Relaxed surfaces of Hf2NbSn (Cmcm)

Miller indices refer to the conventional cell with roughly a = 6.5 Å, b = 10.2 Å, c = 5.0 Å. A slab's termination, or an adsorbate's site, needn't be the most stable one. Unless it was free, the lattice is the bulk crystal's, which may come from another functional.

A (110) slab (12 Hf, 6 Nb and 6 Sn atoms), relaxed in r2SCAN:
24
Lattice="4.962 0 0 0 6.0279 0 0 0 29.8632" pbc="T T F"
Sn 3.722 3.062 7.515
Hf 3.722 0.026 7.578
Hf 1.241 1.787 8.594
Nb 1.241 4.96 8.757
Nb 3.722 1.169 10.167
Hf 3.722 4.288 10.228
Sn 1.241 2.914 11.315
Hf 1.241 6.023 11.416
Hf 3.722 2.51 12.97
Sn 3.722 5.605 13.054
Hf 1.241 4.255 14.119
Nb 1.241 1.345 14.186
Hf 3.722 0.728 15.744
Nb 3.722 3.639 15.677
Sn 1.241 5.406 16.809
Hf 1.241 2.474 16.893
Hf 3.722 4.989 18.447
Sn 3.722 2.07 18.548
Hf 1.241 0.695 19.635
Nb 1.241 3.815 19.697
Nb 3.722 0.023 21.106
Hf 3.722 3.197 21.269
Sn 1.241 1.922 22.348
Hf 1.241 4.958 22.285

A (010) slab (12 Hf, 6 Nb and 6 Sn atoms), relaxed in r2SCAN:
24
Lattice="4.962 0 0 0 6.5291 0 0 0 28.3225" pbc="T T F"
Sn 1.241 0 7.354
Nb 1.241 3.265 7.831
Hf 3.722 1.636 8.062
Hf 3.722 4.893 8.062
Hf 1.241 1.612 10.151
Hf 1.241 4.917 10.151
Nb 3.722 3.265 10.48
Sn 3.722 0 10.666
Sn 1.241 3.265 12.569
Nb 1.241 0 12.792
Hf 3.722 1.638 13.111
Hf 3.722 4.892 13.111
Hf 1.241 1.638 15.212
Hf 1.241 4.892 15.212
Nb 3.722 0 15.531
Sn 3.722 3.265 15.753
Sn 1.241 0 17.657
Nb 1.241 3.265 17.842
Hf 3.722 1.612 18.171
Hf 3.722 4.917 18.171
Hf 1.241 1.636 20.26
Hf 1.241 4.893 20.26
Nb 3.722 3.265 20.492
Sn 3.722 0 20.968

A (001) slab (12 Hf, 6 Nb and 6 Sn atoms), relaxed in r2SCAN:
24
Lattice="6.0279 0 0 -2.4919 5.4887 0 0 0 27.4051" pbc="T T F"
Sn 0.578 3.511 7.23
Hf 1.848 0.737 7.593
Nb 4.907 0.722 7.613
Hf 3.629 3.502 7.593
Hf 0.072 1.925 9.926
Hf 1.812 4.627 9.926
Sn 3.167 1.843 10.029
Nb -1.301 4.722 10.009
Sn 0.465 3.584 12.437
Nb 4.879 0.74 12.465
Hf 1.778 0.783 12.479
Hf 3.558 3.547 12.479
Hf -0.022 1.942 14.926
Nb -1.343 4.749 14.94
Hf 1.758 4.706 14.926
Sn 3.071 1.905 14.969
Nb 4.837 0.767 17.396
Sn 0.369 3.645 17.376
Hf 1.724 0.861 17.479
Hf 3.464 3.563 17.479
Hf -0.093 1.987 19.812
Nb -1.371 4.767 19.792
Hf 1.688 4.752 19.812
Sn 2.958 1.978 20.175

A (130) slab (16 Hf, 8 Nb and 8 Sn atoms), relaxed in r2SCAN:
32
Lattice="4.962 0 0 0 11.027 0 0 0 27.3647" pbc="T T F"
Hf 3.722 0.791 7.683
Nb 1.241 10.523 8.322
Sn 3.722 3.574 9.016
Sn 1.241 7.387 9.116
Hf 3.722 9.094 9.076
Hf 1.241 2.036 9.404
Hf 3.722 6.228 10.411
Nb 3.722 0.634 10.484
Nb 1.241 4.64 10.907
Hf 1.241 10.05 10.991
Hf 3.722 3.332 11.958
Sn 3.722 8.827 12.129
Sn 1.241 1.626 12.301
Hf 1.241 7.116 12.302
Nb 3.722 5.858 13.346
Hf 3.722 0.401 13.474
Hf 1.241 4.256 13.891
Nb 1.241 9.826 14.018
Sn 3.722 3.032 15.063
Hf 3.722 8.569 15.063
Sn 1.241 6.857 15.236
Hf 1.241 1.325 15.407
Hf 3.722 5.634 16.374
Nb 3.722 0.018 16.458
Nb 1.241 4.023 16.881
Hf 1.241 9.456 16.953
Hf 3.722 2.621 17.96
Sn 3.722 8.298 18.248
Sn 1.241 1.083 18.348
Hf 1.241 6.591 18.289
Nb 3.722 5.161 19.043
Hf 1.241 3.866 19.681
